Relaxed crystal structures

MnSiO3 (C2/c), relaxed in HSE06:
{"group": "C2/c", "cell": {"a": 9.972, "b": 9.336, "c": 5.378, "beta": 110.19}, "sites": [["Mn", "4e", 0, 0.106, 0.25], ["Mn", "4e", 0, 0.7494, 0.25], ["Si", "8f", 0.2021, 0.4154, 0.2281], ["O", "8f", 0.1244, 0.0882, 0.659], ["O", "8f", 0.1246, 0.2636, 0.1383], ["O", "8f", 0.1493, 0.4852, 0.4586]]}

SrBiMnFeO6 (R3), relaxed in HSE06:
{"group": "R3", "cell": {"a": 5.487, "c": 13.313}, "sites": [["Sr", "3a", 0, 0, 0], ["Bi", "3a", 0, 0, 0.4776], ["Mn", "3a", 0, 0, 0.2518], ["Fe", "3a", 0, 0, 0.7537], ["O", "9b", 0.0226, 0.5532, 1.0116], ["O", "9b", 0.1175, 0.3442, 0.8409]]}

MnZrO3 (R-3), relaxed in HSE06:
{"group": "R-3", "cell": {"a": 5.425, "c": 14.441}, "sites": [["Mn", "6c", 0, 0, 0.36], ["Zr", "6c", 0, 0, 0.1457], ["O", "18f", 0.3071, 0.0151, 0.2462]]}

Sm2MnRhO6 (P21/c), relaxed in HSE06:
{"group": "P2_1/c", "cell": {"a": 5.4, "b": 5.772, "c": 9.099, "beta": 124.9}, "sites": [["Sm", "4e", 0.2715, 0.0731, 0.751], ["Mn", "2a", 0, 0, 0], ["Rh", "2d", 0.5, 0, 0.5], ["O", "4e", 0.1372, 0.0329, 0.2413], ["O", "4e", 0.2448, 0.6968, 0.0529], ["O", "4e", 0.3587, 0.1965, 0.0493]]}

Sm2MnRhO6 (P-1), relaxed in HSE06:
{"group": "P-1", "cell": {"a": 5.403, "b": 5.759, "c": 7.505, "alpha": 89.65, "beta": 88.71, "gamma": 86.57}, "sites": [["Sm", "2i", 0.5109, 0.0709, 0.7508], ["Sm", "2i", 0.9731, 0.5722, 0.7489], ["Mn", "1a", 0, 0, 0], ["Mn", "1h", 0.5, 0.5, 0.5], ["Rh", "1b", 0, 0, 0.5], ["Rh", "1e", 0.5, 0.5, 0], ["O", "2i", 0.8967, 0.0382, 0.2421], ["O", "2i", 0.6057, 0.5302, 0.2567], ["O", "2i", 0.1847, 0.7058, 0.0554], ["O", "2i", 0.3163, 0.2048, 0.0514], ["O", "2i", 0.3005, 0.191, 0.4496], ["O", "2i", 0.1982, 0.6892, 0.4509]]}

MnCO3 (R-3c), relaxed in HSE06:
{"group": "R-3c", "cell": {"a": 4.775, "c": 15.747}, "sites": [["Mn", "6b", 0, 0, 0], ["C", "6a", 0, 0, 0.25], ["O", "18e", 0.268, 0, 0.25]]}
